Relaxed crystal structures

CaRh6SiAs3 (P-6m2), relaxed in r2SCAN:
{"group": "P-6m2", "cell": {"a": 7.172, "c": 3.746}, "sites": [["Ca", "1a", 0, 0, 0], ["Rh", "3j", 0.5329, 0.4671, 0], ["Rh", "3k", 0.2034, 0.7966, 0.5], ["Si", "1c", "1/3", "2/3", 0], ["As", "3k", 0.8114, 0.1886, 0.5]]}

CaRh6GeP3 (P-6m2), relaxed in r2SCAN:
{"group": "P-6m2", "cell": {"a": 7.06, "c": 3.677}, "sites": [["Ca", "1a", 0, 0, 0], ["Rh", "3j", 0.5383, 0.4617, 0], ["Rh", "3k", 0.1942, 0.8058, 0.5], ["Ge", "1c", "1/3", "2/3", 0], ["P", "3k", 0.8108, 0.1892, 0.5]]}

CaRh6GeSb3 (P-6m2), relaxed in r2SCAN:
{"group": "P-6m2", "cell": {"a": 7.497, "c": 3.92}, "sites": [["Ca", "1a", 0, 0, 0], ["Rh", "3j", 0.5299, 0.4701, 0], ["Rh", "3k", 0.2075, 0.7925, 0.5], ["Ge", "1c", "1/3", "2/3", 0], ["Sb", "3k", 0.8111, 0.1889, 0.5]]}

CaRh6SiSb3 (P-6m2), relaxed in r2SCAN:
{"group": "P-6m2", "cell": {"a": 7.466, "c": 3.887}, "sites": [["Ca", "1a", 0, 0, 0], ["Rh", "3j", 0.5256, 0.4744, 0], ["Rh", "3k", 0.21, 0.79, 0.5], ["Si", "1c", "1/3", "2/3", 0], ["Sb", "3k", 0.811, 0.189, 0.5]]}

CaRh6GeAs3 (P-6m2), relaxed in r2SCAN:
{"group": "P-6m2", "cell": {"a": 7.217, "c": 3.77}, "sites": [["Ca", "1a", 0, 0, 0], ["Rh", "3j", 0.536, 0.464, 0], ["Rh", "3k", 0.2002, 0.7998, 0.5], ["Ge", "1c", "1/3", "2/3", 0], ["As", "3k", 0.8114, 0.1886, 0.5]]}

CaRh6GeBi3 (P-6m2), relaxed in r2SCAN:
{"group": "P-6m2", "cell": {"a": 7.67, "c": 3.982}, "sites": [["Ca", "1a", 0, 0, 0], ["Rh", "3j", 0.5241, 0.4759, 0], ["Rh", "3k", 0.2121, 0.7879, 0.5], ["Ge", "1c", "1/3", "2/3", 0], ["Bi", "3k", 0.8125, 0.1875, 0.5]]}
